Relaxed crystal structures

Y3H2 (P63/mmc), relaxed in r2SCAN+rVV10:
{"group": "P6_3/mmc", "cell": {"a": 3.692, "c": 17.364}, "sites": [["Y", "2c", "1/3", "2/3", 0.25], ["Y", "4f", "1/3", "2/3", 0.5883], ["H", "4f", "1/3", "2/3", 0.1197]]}

YHCl (R-3m), relaxed in r2SCAN+rVV10:
{"group": "R-3m", "cell": {"a": 3.749, "c": 27.165}, "sites": [["Y", "6c", 0, 0, 0.1163], ["Cl", "6c", 0, 0, 0.3878], ["H", "6c", 0, 0, 0.1973]]}

YHCl (P4/nmm), relaxed in r2SCAN+rVV10:
{"group": "P4/nmm", "origin": 1, "cell": {"a": 3.512, "c": 8.187}, "sites": [["H", "2a", 0, 0, 0], ["Y", "2c", 0, 0.5, 0.1684], ["Cl", "2c", 0, 0.5, 0.6556]]}

YHF (R-3m), relaxed in r2SCAN+rVV10:
{"group": "R-3m", "cell": {"a": 3.696, "c": 18.895}, "sites": [["Y", "6c", 0, 0, 0.2399], ["H", "6c", 0, 0, 0.1218], ["F", "6c", 0, 0, 0.3692]]}

Y2HS2 (P4/nmm), relaxed in r2SCAN+rVV10:
{"group": "P4/nmm", "origin": 1, "cell": {"a": 3.787, "c": 12.454}, "sites": [["H", "2a", 0, 0, 0], ["Y", "2c", 0, 0.5, 0.1135], ["S", "2c", 0, 0.5, 0.3733], ["Y", "2c", 0, 0.5, 0.6], ["S", "2c", 0, 0.5, 0.823]]}

Y2HS2 (P63/mmc), relaxed in r2SCAN+rVV10:
{"group": "P6_3/mmc", "cell": {"a": 3.773, "c": 14.22}, "sites": [["Y", "2a", 0, 0, 0], ["Y", "2d", "1/3", "2/3", 0.75], ["H", "2b", 0, 0, 0.25], ["S", "4f", "1/3", "2/3", 0.1189]]}

Y3H2S3 (I4/mmm), relaxed in r2SCAN+rVV10:
{"group": "I4/mmm", "cell": {"a": 3.742, "c": 20.25}, "sites": [["Y", "2a", 0, 0, 0], ["S", "2b", 0, 0, 0.5], ["S", "4e", 0, 0, 0.1357], ["Y", "4e", 0, 0, 0.3201], ["H", "4d", 0, 0.5, 0.25]]}

Y3H4O2 (I4/mmm), relaxed in PBE:
{"group": "I4/mmm", "cell": {"a": 3.822, "c": 15.884}, "sites": [["Y", "2a", 0, 0, 0], ["Y", "4e", 0, 0, 0.3223], ["O", "4d", 0, 0.5, 0.25], ["H", "8g", 0, 0.5, 0.0797]]}

Y2NH2 (P-3m1), relaxed in PBE:
{"group": "P-3m1", "cell": {"a": 3.551, "c": 5.852}, "sites": [["N", "1a", 0, 0, 0], ["Y", "2d", "1/3", "2/3", 0.2311], ["H", "2d", "1/3", "2/3", 0.615]]}

Y3CH2Cl2 (P3m1), relaxed in PBE:
{"group": "P3m1", "cell": {"a": 3.702, "c": 12.992}, "sites": [["Cl", "1c", "2/3", "1/3", 0.136], ["Y", "1a", 0, 0, 0.2671], ["H", "1b", "1/3", "2/3", 0.318], ["H", "1a", 0, 0, 0.4299], ["Y", "1b", "1/3", "2/3", 0.5055], ["C", "1c", "2/3", "1/3", 0.6104], ["Y", "1a", 0, 0, 0.7125], ["Cl", "1b", "1/3", "2/3", 0.849]]}

Y3H4Cl2 (P-3m1), relaxed in PBE:
{"group": "P-3m1", "cell": {"a": 3.734, "c": 13.123}, "sites": [["Y", "1a", 0, 0, 0], ["Y", "2d", "1/3", "2/3", 0.2201], ["H", "2d", "1/3", "2/3", 0.0556], ["H", "2c", 0, 0, 0.1732], ["Cl", "2d", "1/3", "2/3", 0.6501]]}

YHBr (R-3m), relaxed in PBE:
{"group": "R-3m", "cell": {"a": 3.837, "c": 31.944}, "sites": [["Y", "6c", 0, 0, 0.2093], ["Br", "6c", 0, 0, 0.399], ["H", "6c", 0, 0, 0.1403]]}

Y3H4Cl2 (P-3m1), relaxed in r2SCAN+rVV10:
{"group": "P-3m1", "cell": {"a": 3.711, "c": 12.163}, "sites": [["Y", "1a", 0, 0, 0], ["Y", "2d", "1/3", "2/3", 0.2369], ["H", "2d", "1/3", "2/3", 0.0602], ["H", "2c", 0, 0, 0.1869], ["Cl", "2d", "1/3", "2/3", 0.6234]]}
